Relaxed crystal structures

KSO2Br (Pmmn), relaxed in r2SCAN+rVV10:
{"group": "Pmmn", "origin": 2, "cell": {"a": 5.247, "b": 5.739, "c": 7.229}, "sites": [["K", "2a", 0.25, 0.25, 0.2086], ["S", "2a", 0.25, 0.25, 0.7385], ["Br", "2b", 0.25, 0.75, 0.412], ["O", "4e", 0.25, 0.0383, 0.8522]]}
